Relaxed structures: Pm-3m SrTiO3(100) on Pnnm RuSb2(010)

5 cells of SrTiO3(100) on 4 of RuSb2(010), with [02-1] along [102]; the film is strained by +3.8% and −3.4% in the plane and +0.2% along its normal. The learned potential PET-MAD placed the film on the substrate, for up to three pairs of terminations. DFT then relaxed up to 6 Å on each side of the interface, with the rest of the substrate held and the rest of the film rigid, and the same atoms of each slab alone.

The interface (75 O, 28 Ru, 56 Sb, 25 Sr and 25 Ti atoms), relaxed in r2SCAN+rVV10:
209
Lattice="6.4025 5.9599 0 -6.4025 5.9599 0 0 0 56" pbc="T T F"
Sb -1.602 4.1 6.623
Sb 1.6 4.1 6.623
Sb -1.602 10.06 6.623
Sb 1.6 10.06 6.623
Ru -3.2 5.875 7.762
Ru 0.001 5.875 7.762
Ru 3.203 5.875 7.762
Ru 0.001 11.835 7.762
Sb -1.598 1.877 8.538
Sb 1.603 1.877 8.538
Sb -1.598 7.837 8.538
Sb 1.603 7.837 8.538
Sb -3.203 4.862 10.066
Sb -0.002 4.862 10.066
Sb 3.2 4.862 10.066
Sb -0.002 10.822 10.066
Ru -1.604 2.97 10.98
Ru 1.598 2.97 10.98
Ru -1.604 8.929 10.98
Ru 1.597 8.929 10.98
Sb 0 1.085 11.932
Sb -3.201 7.045 11.932
Sb 0 7.045 11.932
Sb 3.201 7.045 11.932
Sb -1.601 4.065 13.384
Sb 1.601 4.065 13.384
Sb -1.601 10.025 13.384
Sb 1.601 10.025 13.384
Ru 0 0 14.332
Ru -3.201 5.96 14.332
Ru 0 5.96 14.332
Ru 3.201 5.96 14.332
Sb -1.601 1.895 15.28
Sb 1.601 1.895 15.28
Sb -1.601 7.855 15.28
Sb 1.601 7.855 15.28
Sb -3.201 4.875 16.733
Sb 0 4.875 16.733
Sb 3.201 4.875 16.733
Sb 0 10.835 16.733
Ru -1.601 2.98 17.681
Ru 1.601 2.98 17.681
Ru -1.601 8.94 17.681
Ru 1.601 8.94 17.681
Sb 0 1.085 18.629
Sb -3.201 7.045 18.629
Sb 0 7.045 18.629
Sb 3.201 7.045 18.629
Sb -1.601 4.065 20.081
Sb 1.601 4.065 20.081
Sb -1.601 10.025 20.081
Sb 1.601 10.025 20.081
Ru 0 0 21.029
Ru -3.201 5.96 21.029
Ru 0 5.96 21.029
Ru 3.201 5.96 21.029
Sb -1.601 1.895 21.977
Sb 1.601 1.895 21.977
Sb -1.601 7.855 21.977
Sb 1.601 7.855 21.977
Sb -3.201 4.875 23.429
Sb 0 4.875 23.429
Sb 3.201 4.875 23.429
Sb 0 10.835 23.429
Ru -1.603 2.996 24.384
Ru 1.599 2.991 24.383
Ru -1.599 8.948 24.378
Ru 1.601 8.953 24.381
Sb -0.004 1.111 25.311
Sb -3.202 7.071 25.31
Sb 0.003 7.068 25.309
Sb 3.202 7.069 25.308
Sb -1.604 4.069 26.82
Sb 1.595 4.067 26.811
Sb -1.6 10.025 26.795
Sb 1.602 10.035 26.806
Ru -0.01 0.06 27.587
Ru -3.203 6.049 27.601
Ru -0.002 6.04 27.601
Ru 3.207 6.013 27.585
Sb -1.619 1.853 28.736
Sb 1.584 1.86 28.719
Sb -1.588 7.845 28.724
Sb 1.615 7.817 28.72
O 2.755 3.004 31.738
O -1.094 4.199 31.726
O -4.948 5.332 31.71
O 3.982 6.47 31.713
O 0.155 7.695 31.737
Sr 0.051 1.769 31.915
Sr 1.33 5.338 31.887
Sr -2.513 6.531 31.906
Sr 2.616 8.922 31.903
Sr -1.254 10.09 31.875
O -1.746 2.337 33.642
Ti 2.612 2.969 33.63
Ti -1.228 4.165 33.618
Ti -5.077 5.348 33.611
Ti 3.887 6.534 33.619
Ti 0.049 7.731 33.628
O 0.806 3.536 33.668
O -3.033 4.733 33.667
O 3.391 4.717 33.724
O -0.452 5.912 33.717
O 5.927 5.917 33.655
O -4.305 7.107 33.666
O 2.088 7.105 33.666
O -1.755 8.299 33.675
O 0.827 9.486 33.677
O 2.698 2.945 35.638
O -1.145 4.132 35.633
O -4.982 5.343 35.629
O 3.994 6.547 35.632
O 0.15 7.731 35.639
Sr 0.091 1.763 35.663
Sr 1.372 5.341 35.661
Sr -2.471 6.53 35.661
Sr 2.655 8.918 35.661
Sr -1.185 10.11 35.66
O -1.797 2.362 37.566
Ti 2.685 2.958 37.566
O 0.764 3.554 37.566
Ti -1.157 4.15 37.566
O -3.077 4.745 37.566
O 3.325 4.745 37.566
Ti -4.998 5.341 37.566
O -0.516 5.938 37.566
O 5.886 5.938 37.566
Ti 3.965 6.534 37.566
O -4.358 7.13 37.566
O 2.045 7.13 37.566
Ti 0.124 7.726 37.566
O -1.797 8.322 37.566
O 0.764 9.514 37.566
Sr 0.124 1.766 39.52
O 2.685 2.958 39.52
O -1.157 4.15 39.52
O -4.998 5.341 39.52
Sr 1.404 5.341 39.52
Sr -2.437 6.534 39.52
O 3.965 6.534 39.52
O 0.124 7.726 39.52
Sr 2.685 8.918 39.52
Sr -1.157 10.109 39.52
O -1.797 2.362 41.474
Ti 2.685 2.958 41.474
O 0.764 3.554 41.474
Ti -1.157 4.15 41.474
O -3.077 4.745 41.474
O 3.325 4.745 41.474
Ti -4.998 5.341 41.474
O -0.516 5.938 41.474
O 5.886 5.938 41.474
Ti 3.965 6.534 41.474
O -4.358 7.13 41.474
O 2.045 7.13 41.474
Ti 0.124 7.726 41.474
O -1.797 8.322 41.474
O 0.764 9.514 41.474
Sr 0.124 1.766 43.428
O 2.685 2.958 43.428
O -1.157 4.15 43.428
O -4.998 5.341 43.428
Sr 1.404 5.341 43.428
Sr -2.437 6.534 43.428
O 3.965 6.534 43.428
O 0.124 7.726 43.428
Sr 2.685 8.918 43.428
Sr -1.157 10.109 43.428
O -1.691 2.322 45.375
Ti 2.59 2.968 45.359
O 0.844 3.531 45.371
Ti -1.251 4.16 45.359
O -2.998 4.723 45.371
O 3.431 4.706 45.375
Ti -5.093 5.352 45.359
O -0.411 5.898 45.375
O 5.966 5.915 45.371
Ti 3.871 6.544 45.359
O -4.252 7.09 45.375
O 2.124 7.107 45.371
Ti 0.029 7.736 45.359
O -1.717 8.299 45.371
O 0.87 9.474 45.375
O 2.738 2.945 47.326
O -1.103 4.137 47.326
O -4.945 5.329 47.326
O 4.019 6.521 47.326
O 0.177 7.713 47.326
Sr 0.033 1.771 47.417
Sr 1.314 5.347 47.417
Sr -2.528 6.538 47.417
Sr 2.595 8.922 47.417
Sr -1.247 10.114 47.417
Ti 2.566 2.973 49.172
O 0.866 3.526 49.169
Ti -1.276 4.165 49.172
O -2.975 4.718 49.169
Ti -5.117 5.357 49.172
O 5.988 5.91 49.169
Ti 3.846 6.549 49.172
O 2.147 7.102 49.169
Ti 0.005 7.741 49.172
O -1.695 8.294 49.169
O -1.703 2.327 49.373
O 3.419 4.711 49.373
O -0.423 5.903 49.373
O -4.264 7.095 49.373
O 0.858 9.479 49.373

The strained slab of Pm-3m SrTiO3(100) alone (75 O, 25 Sr and 25 Ti atoms), relaxed in r2SCAN+rVV10:
125
Lattice="6.4025 5.9599 0 -6.4025 5.9599 0 0 0 30.72" pbc="T T F"
O 2.739 2.954 6.528
O -1.102 4.145 6.528
O -4.944 5.338 6.528
O 4.019 6.531 6.529
O 0.18 7.723 6.528
Sr 0.049 1.764 6.731
Sr 1.331 5.34 6.731
Sr -2.513 6.532 6.731
Sr 2.609 8.915 6.73
Sr -1.231 10.108 6.731
Ti 2.615 2.965 8.434
Ti -1.227 4.157 8.434
Ti -5.068 5.349 8.434
Ti 3.895 6.541 8.435
Ti 0.054 7.733 8.434
O -1.732 2.335 8.49
O 0.812 3.533 8.473
O -3.03 4.725 8.473
O 3.39 4.719 8.489
O -0.451 5.912 8.488
O 5.934 5.917 8.473
O -4.293 7.103 8.489
O 2.092 7.109 8.474
O -1.749 8.301 8.473
O 0.829 9.487 8.49
O 2.711 2.955 10.438
O -1.131 4.148 10.438
O -4.973 5.34 10.438
O 3.991 6.531 10.438
O 0.149 7.723 10.438
Sr 0.095 1.764 10.485
Sr 1.376 5.34 10.486
Sr -2.465 6.532 10.485
Sr 2.656 8.916 10.485
Sr -1.184 10.107 10.485
O -1.791 2.361 12.379
Ti 2.691 2.957 12.379
O 0.77 3.553 12.379
Ti -1.151 4.149 12.379
O -3.072 4.745 12.379
O 3.331 4.745 12.379
Ti -4.992 5.341 12.379
O -0.511 5.937 12.379
O 5.892 5.937 12.379
Ti 3.971 6.533 12.379
O -4.352 7.129 12.379
O 2.05 7.129 12.379
Ti 0.13 7.725 12.379
O -1.791 8.321 12.379
O 0.77 9.513 12.379
Sr 0.129 1.765 14.333
O 2.691 2.957 14.333
O -1.151 4.149 14.333
O -4.992 5.341 14.333
Sr 1.41 5.341 14.333
Sr -2.432 6.533 14.333
O 3.971 6.533 14.333
O 0.13 7.725 14.333
Sr 2.691 8.917 14.333
Sr -1.151 10.109 14.333
O -1.791 2.361 16.287
Ti 2.691 2.957 16.287
O 0.77 3.553 16.287
Ti -1.151 4.149 16.287
O -3.072 4.745 16.287
O 3.331 4.745 16.287
Ti -4.992 5.341 16.287
O -0.511 5.937 16.287
O 5.892 5.937 16.287
Ti 3.971 6.533 16.287
O -4.352 7.129 16.287
O 2.05 7.129 16.287
Ti 0.13 7.725 16.287
O -1.791 8.321 16.287
O 0.77 9.513 16.287
Sr 0.129 1.765 18.241
O 2.691 2.957 18.241
O -1.151 4.149 18.241
O -4.992 5.341 18.241
Sr 1.41 5.341 18.241
Sr -2.432 6.533 18.241
O 3.971 6.533 18.241
O 0.13 7.725 18.241
Sr 2.691 8.917 18.241
Sr -1.151 10.109 18.241
O -1.685 2.322 20.187
Ti 2.596 2.967 20.171
O 0.85 3.531 20.184
Ti -1.246 4.16 20.171
O -2.992 4.723 20.184
O 3.437 4.705 20.187
Ti -5.087 5.351 20.171
O -0.405 5.897 20.187
O 5.972 5.915 20.184
Ti 3.876 6.543 20.171
O -4.247 7.09 20.187
O 2.13 7.107 20.184
Ti 0.035 7.735 20.171
O -1.711 8.299 20.184
O 0.875 9.473 20.187
O 2.744 2.945 22.139
O -1.098 4.137 22.139
O -4.939 5.329 22.139
O 4.024 6.521 22.139
O 0.183 7.713 22.139
Sr 0.039 1.77 22.229
Sr 1.32 5.346 22.229
Sr -2.522 6.538 22.229
Sr 2.6 8.922 22.229
Sr -1.241 10.114 22.229
Ti 2.571 2.972 23.985
O 0.872 3.526 23.982
Ti -1.27 4.164 23.985
O -2.97 4.718 23.982
Ti -5.111 5.356 23.985
O 5.994 5.91 23.982
Ti 3.852 6.548 23.985
O 2.152 7.102 23.982
Ti 0.011 7.74 23.985
O -1.689 8.294 23.982
O -1.697 2.326 24.186
O 3.425 4.71 24.186
O -0.417 5.902 24.186
O -4.258 7.094 24.186
O 0.864 9.478 24.186

The interface (75 O, 28 Ru, 56 Sb, 25 Sr and 25 Ti atoms), relaxed in r2SCAN+rVV10:
209
Lattice="6.4025 5.9599 0 -6.4025 5.9599 0 0 0 56" pbc="T T F"
Sb -1.602 4.1 6.778
Sb 1.6 4.1 6.778
Sb -1.602 10.06 6.778
Sb 1.6 10.06 6.778
Ru -3.2 5.875 7.916
Ru 0.001 5.875 7.916
Ru 3.203 5.875 7.916
Ru 0.001 11.835 7.916
Sb -1.598 1.877 8.692
Sb 1.603 1.877 8.692
Sb -1.598 7.837 8.692
Sb 1.603 7.837 8.692
Sb -3.203 4.862 10.22
Sb -0.002 4.862 10.22
Sb 3.2 4.862 10.22
Sb -0.002 10.822 10.22
Ru -1.604 2.97 11.135
Ru 1.598 2.97 11.135
Ru -1.604 8.929 11.135
Ru 1.597 8.929 11.135
Sb 0 1.085 12.087
Sb -3.201 7.045 12.087
Sb 0 7.045 12.087
Sb 3.201 7.045 12.087
Sb -1.601 4.065 13.539
Sb 1.601 4.065 13.539
Sb -1.601 10.025 13.539
Sb 1.601 10.025 13.539
Ru 0 0 14.487
Ru -3.201 5.96 14.487
Ru 0 5.96 14.487
Ru 3.201 5.96 14.487
Sb -1.601 1.895 15.435
Sb 1.601 1.895 15.435
Sb -1.601 7.855 15.435
Sb 1.601 7.855 15.435
Sb -3.201 4.875 16.887
Sb 0 4.875 16.887
Sb 3.201 4.875 16.887
Sb 0 10.835 16.887
Ru -1.601 2.98 17.835
Ru 1.601 2.98 17.835
Ru -1.601 8.94 17.835
Ru 1.601 8.94 17.835
Sb 0 1.085 18.783
Sb -3.201 7.045 18.783
Sb 0 7.045 18.783
Sb 3.201 7.045 18.783
Sb -1.601 4.065 20.235
Sb 1.601 4.065 20.235
Sb -1.601 10.025 20.235
Sb 1.601 10.025 20.235
Ru 0 0 21.183
Ru -3.201 5.96 21.183
Ru 0 5.96 21.183
Ru 3.201 5.96 21.183
Sb -1.601 1.895 22.131
Sb 1.601 1.895 22.131
Sb -1.601 7.855 22.131
Sb 1.601 7.855 22.131
Sb -3.201 4.875 23.584
Sb 0 4.875 23.584
Sb 3.201 4.875 23.584
Sb 0 10.835 23.584
Ru -1.592 2.994 24.532
Ru 1.605 2.997 24.532
Ru 1.61 8.948 24.537
Ru -1.591 8.952 24.525
Sb 0.015 1.114 25.466
Sb -3.192 7.078 25.467
Sb 0.01 7.068 25.467
Sb 3.216 7.065 25.451
Sb -1.556 10.025 26.942
Sb -1.57 4.082 26.959
Sb 1.628 4.066 26.974
Sb 1.639 10.034 26.959
Ru 0.044 0.07 27.735
Ru -3.16 6.034 27.747
Ru 3.238 6.02 27.723
Ru 0.014 6.045 27.765
Sb -1.556 1.846 28.836
Sb 1.658 7.826 28.823
Sb 1.66 1.844 28.91
Sb -1.569 7.878 28.882
O 5.201 4.928 31.512
O -3.751 3.718 31.598
O 1.336 6.109 31.61
O 0.064 2.542 31.669
O 2.642 3.748 31.745
O -2.529 7.298 31.746
Ti -0.795 0.788 31.787
Ti 0.502 4.391 31.805
O -1.208 4.941 31.753
Ti -3.336 5.548 31.818
O -5.044 6.105 31.775
Ti 1.774 7.967 31.77
O 0.07 8.505 31.839
Ti -2.054 9.166 31.751
O 3.899 7.286 31.877
Sr 1.831 1.979 33.54
O -0.591 0.728 33.642
Sr -2.019 3.16 33.569
O 0.67 4.375 33.639
Sr 3.08 5.559 33.573
Sr -0.753 6.764 33.567
O -1.885 9.197 33.628
Sr 0.536 10.323 33.569
O -3.192 5.48 33.656
O 1.956 7.944 33.663
Ti -0.748 0.795 35.612
O 0.078 2.542 35.579
O -3.761 3.73 35.631
O 2.614 3.748 35.605
Ti 0.53 4.377 35.623
O -1.222 4.943 35.61
O 5.208 4.923 35.626
Ti -3.315 5.562 35.623
O -5.062 6.134 35.613
O 1.363 6.113 35.605
O -2.485 7.311 35.559
O 3.906 7.32 35.596
Ti 1.807 7.954 35.601
O 0.047 8.511 35.6
Ti -2.03 9.149 35.602
O -0.657 0.79 37.549
Sr 1.904 1.982 37.549
Sr -1.938 3.174 37.549
O 0.623 4.366 37.549
O -3.218 5.558 37.549
Sr 3.184 5.558 37.549
Sr -0.657 6.75 37.549
O 1.904 7.942 37.549
O -1.938 9.134 37.549
Sr 0.623 10.326 37.549
Ti -0.657 0.79 39.503
O -0.017 2.578 39.503
O -3.858 3.77 39.503
O 2.544 3.77 39.503
Ti 0.623 4.366 39.503
O -1.298 4.962 39.503
O 5.105 4.962 39.503
Ti -3.218 5.558 39.503
O -5.139 6.154 39.503
O 1.263 6.154 39.503
O -2.578 7.346 39.503
O 3.824 7.346 39.503
Ti 1.904 7.942 39.503
O -0.017 8.538 39.503
Ti -1.938 9.134 39.503
O -0.657 0.79 41.457
Sr 1.904 1.982 41.457
Sr -1.938 3.174 41.457
O 0.623 4.366 41.457
O -3.218 5.558 41.457
Sr 3.184 5.558 41.457
Sr -0.657 6.75 41.457
O 1.904 7.942 41.457
O -1.938 9.134 41.457
Sr 0.623 10.326 41.457
Ti -0.657 0.79 43.412
O -0.017 2.578 43.412
O -3.858 3.77 43.412
O 2.544 3.77 43.412
Ti 0.623 4.366 43.412
O -1.298 4.962 43.412
O 5.105 4.962 43.412
Ti -3.218 5.558 43.412
O -5.139 6.154 43.412
O 1.263 6.154 43.412
O -2.578 7.346 43.412
O 3.824 7.346 43.412
Ti 1.904 7.942 43.412
O -0.017 8.538 43.412
Ti -1.938 9.134 43.412
O -0.662 0.79 45.345
Sr 1.911 1.982 45.303
Sr -1.931 3.174 45.303
O 0.619 4.367 45.345
O -3.223 5.559 45.345
Sr 3.191 5.558 45.303
Sr -0.65 6.75 45.303
O 1.899 7.942 45.345
O -1.942 9.134 45.345
Sr 0.63 10.326 45.303
O -0.031 2.585 47.3
O -3.872 3.777 47.3
O 2.533 3.775 47.32
O -1.309 4.967 47.32
O 5.091 4.969 47.3
O -5.15 6.159 47.32
O 1.25 6.161 47.3
O -2.592 7.353 47.3
O 3.814 7.351 47.32
O -0.028 8.543 47.32
Ti -0.636 0.789 47.357
Ti 0.644 4.365 47.357
Ti -3.197 5.557 47.357
Ti 1.925 7.941 47.357
Ti -1.917 9.133 47.357
Sr 1.922 1.986 49.047
Sr -1.92 3.178 49.047
Sr 3.202 5.562 49.047
Sr -0.639 6.754 49.047
Sr 0.641 10.33 49.047
O -0.669 0.789 49.255
O 0.611 4.365 49.255
O -3.23 5.557 49.255
O 1.892 7.941 49.255
O -1.95 9.133 49.255

The strained slab of Pm-3m SrTiO3(100) alone (75 O, 25 Sr and 25 Ti atoms), relaxed in r2SCAN+rVV10:
125
Lattice="6.4025 5.9599 0 -6.4025 5.9599 0 0 0 30.72" pbc="T T F"
O 0.12 2.563 6.537
O -3.722 3.755 6.54
O 5.242 4.948 6.539
O 1.4 6.139 6.538
O -2.441 7.331 6.537
Ti -0.732 0.825 6.729
O 2.689 3.761 6.741
Ti 0.548 4.4 6.729
O -1.153 4.953 6.74
Ti -3.293 5.593 6.729
O -4.994 6.146 6.74
O 3.97 7.337 6.741
Ti 1.829 7.976 6.729
O 0.128 8.529 6.74
Ti -2.013 9.168 6.729
Sr 1.859 2.006 8.484
Sr -1.983 3.198 8.484
Sr 3.139 5.582 8.483
Sr -0.702 6.774 8.483
Sr 0.579 10.35 8.482
O -0.562 0.802 8.576
O 0.717 4.377 8.576
O -3.124 5.571 8.576
O 1.997 7.952 8.576
O -1.843 9.144 8.576
Ti -0.711 0.82 10.546
O 0.125 2.561 10.533
O -3.717 3.753 10.531
O 2.661 3.769 10.538
Ti 0.57 4.396 10.546
O 5.247 4.945 10.532
O -1.18 4.961 10.538
Ti -3.272 5.588 10.546
O 1.405 6.137 10.533
O -5.022 6.153 10.538
O -2.436 7.329 10.533
O 3.942 7.345 10.538
Ti 1.85 7.972 10.546
O 0.1 8.537 10.539
Ti -1.991 9.164 10.546
O -0.616 0.811 12.481
Sr 1.945 2.003 12.481
Sr -1.897 3.195 12.481
O 0.664 4.387 12.481
O -3.177 5.579 12.481
Sr 3.225 5.579 12.481
Sr -0.616 6.771 12.481
O 1.945 7.963 12.481
O -1.897 9.155 12.481
Sr 0.664 10.347 12.481
Ti -0.616 0.811 14.435
O 0.024 2.599 14.435
O -3.817 3.791 14.435
O 2.585 3.791 14.435
Ti 0.664 4.387 14.435
O -1.256 4.983 14.435
O 5.146 4.983 14.435
Ti -3.177 5.579 14.435
O -5.098 6.175 14.435
O 1.305 6.175 14.435
O -2.537 7.367 14.435
O 3.866 7.367 14.435
Ti 1.945 7.963 14.435
O 0.024 8.559 14.435
Ti -1.897 9.155 14.435
O -0.616 0.811 16.39
Sr 1.945 2.003 16.39
Sr -1.897 3.195 16.39
O 0.664 4.387 16.39
O -3.177 5.579 16.39
Sr 3.225 5.579 16.39
Sr -0.616 6.771 16.39
O 1.945 7.963 16.39
O -1.897 9.155 16.39
Sr 0.664 10.347 16.39
Ti -0.616 0.811 18.344
O 0.024 2.599 18.344
O -3.817 3.791 18.344
O 2.585 3.791 18.344
Ti 0.664 4.387 18.344
O -1.256 4.983 18.344
O 5.146 4.983 18.344
Ti -3.177 5.579 18.344
O -5.098 6.175 18.344
O 1.305 6.175 18.344
O -2.537 7.367 18.344
O 3.866 7.367 18.344
Ti 1.945 7.963 18.344
O 0.024 8.559 18.344
Ti -1.897 9.155 18.344
Sr 1.952 2.003 20.235
Sr -1.89 3.195 20.235
Sr 3.232 5.579 20.235
Sr -0.609 6.771 20.235
Sr 0.671 10.347 20.235
O -0.621 0.811 20.277
O 0.66 4.388 20.277
O -3.182 5.58 20.277
O 1.94 7.963 20.277
O -1.901 9.155 20.277
O 0.01 2.606 22.233
O -3.831 3.798 22.233
O 5.132 4.99 22.233
O 1.291 6.181 22.233
O -2.551 7.373 22.233
Ti -0.595 0.81 22.289
O 2.574 3.796 22.252
Ti 0.685 4.386 22.289
O -1.267 4.988 22.252
Ti -3.156 5.578 22.289
O -5.109 6.18 22.252
O 3.855 7.372 22.252
Ti 1.966 7.962 22.289
O 0.013 8.564 22.252
Ti -1.876 9.154 22.289
Sr 1.963 2.007 23.98
Sr -1.879 3.199 23.98
Sr 3.243 5.583 23.98
Sr -0.598 6.775 23.98
Sr 0.682 10.351 23.98
O -0.628 0.81 24.188
O 0.652 4.386 24.188
O -3.189 5.578 24.188
O 1.933 7.962 24.188
O -1.909 9.154 24.188
